Relaxed structures: C2/m TaAs2(20-1) on Fm-3m PaN(100)

2 cells of TaAs2(20-1) on 4 of PaN(100), with [010] along [011]; the film is strained by +2.6% and +2.5% in the plane and −0.9% along its normal. The learned potential PET-MAD placed the film on the substrate, for up to three pairs of terminations. DFT then relaxed up to 6 Å on each side of the interface, with the rest of the substrate held and the rest of the film rigid, and the same atoms of each slab alone.

The interface (24 As, 20 N, 20 Pa and 12 Ta atoms), relaxed in r2SCAN+rVV10:
76
Lattice="3.4898 0 0 0 13.9593 0 0 0 38.4" pbc="T T F"
N 1.714 1.745 7.104
N 1.714 5.235 7.104
N 1.714 8.725 7.104
N 1.714 12.214 7.104
Pa 3.482 3.482 7.181
Pa 3.482 6.972 7.181
Pa 3.482 10.462 7.181
Pa 3.482 13.952 7.181
N 3.479 -0.001 9.471
N 3.479 3.489 9.471
N 3.479 6.979 9.471
N 3.479 10.469 9.471
Pa 1.743 1.738 9.563
Pa 1.743 5.227 9.563
Pa 1.743 8.717 9.563
Pa 1.743 12.207 9.563
Pa 0 0 12.014
N 1.745 1.745 12.014
Pa 0 3.49 12.014
N 1.745 5.235 12.014
Pa 0 6.98 12.014
N 1.745 8.725 12.014
Pa 0 10.47 12.014
N 1.745 12.214 12.014
Pa 1.804 1.75 14.456
Pa 1.789 5.227 14.456
Pa 1.689 8.73 14.457
Pa 1.705 12.206 14.456
N 0.053 3.487 14.596
N 3.486 6.977 14.606
N 3.44 10.467 14.595
N 0.008 13.956 14.606
N 1.949 1.685 16.695
N 1.911 5.298 16.683
N 1.545 8.665 16.695
N 1.583 12.279 16.683
Pa 0.029 0.006 17.067
Pa 0.206 3.474 17.131
Pa 3.464 6.986 17.067
Pa 3.287 10.454 17.132
As 0.718 5.31 19.435
As 2.779 12.29 19.436
As 0.746 1.644 19.47
As 2.751 8.623 19.47
Ta 2.48 3.456 20.346
Ta 1.017 10.436 20.346
Ta 2.579 6.32 21.292
Ta 0.918 13.299 21.292
As 2.631 1.299 21.89
As 0.867 8.278 21.89
As 0.799 4.369 22.181
As 2.697 11.348 22.181
As 2.61 5.986 24.024
As 0.887 12.965 24.024
As 2.624 2.036 24.252
As 0.88 9.016 24.252
Ta 0.875 4.008 24.848
Ta 2.62 10.988 24.848
Ta 0.877 6.885 25.917
Ta 2.621 13.865 25.917
As 0.875 1.877 26.513
As 2.62 8.857 26.513
As 2.62 4.891 26.736
As 0.875 11.871 26.736
As 0.874 6.599 28.588
As 2.619 13.578 28.588
As 0.875 2.639 28.881
As 2.62 9.618 28.881
Ta 2.619 4.617 29.46
Ta 0.874 11.596 29.46
Ta 0.868 0.49 30.448
Ta 2.613 7.469 30.448
As 2.616 2.391 31.083
As 0.871 9.371 31.083
As 0.871 5.604 31.323
As 2.616 12.584 31.323

The strained slab of C2/m TaAs2(20-1) alone (24 As and 12 Ta atoms), relaxed in r2SCAN+rVV10:
36
Lattice="3.4898 0 0 0 13.9593 0 0 0 25.6" pbc="T T F"
As 0.877 5.795 6.824
As 2.622 12.775 6.824
As 0.877 2.005 7.077
As 2.622 8.984 7.077
Ta 2.622 3.952 7.739
Ta 0.877 10.932 7.739
Ta 2.622 6.732 8.72
Ta 0.877 13.711 8.721
As 2.622 1.767 9.227
As 0.877 8.746 9.227
As 0.877 4.807 9.587
As 2.622 11.787 9.587
As 2.622 6.477 11.443
As 0.877 13.456 11.443
As 2.625 2.522 11.671
As 0.88 9.502 11.671
Ta 0.876 4.494 12.267
Ta 2.621 11.474 12.267
Ta 2.622 0.391 13.336
Ta 0.878 7.371 13.336
As 0.876 2.363 13.932
As 2.621 9.342 13.932
As 2.621 5.377 14.155
As 0.876 12.356 14.155
As 2.619 0.105 16.007
As 0.875 7.084 16.007
As 0.876 3.124 16.299
As 2.621 10.104 16.299
Ta 2.62 5.103 16.879
Ta 0.875 12.082 16.879
Ta 0.869 0.975 17.867
Ta 2.614 7.955 17.867
As 2.617 2.877 18.502
As 0.872 9.857 18.502
As 0.872 6.09 18.742
As 2.617 13.07 18.742
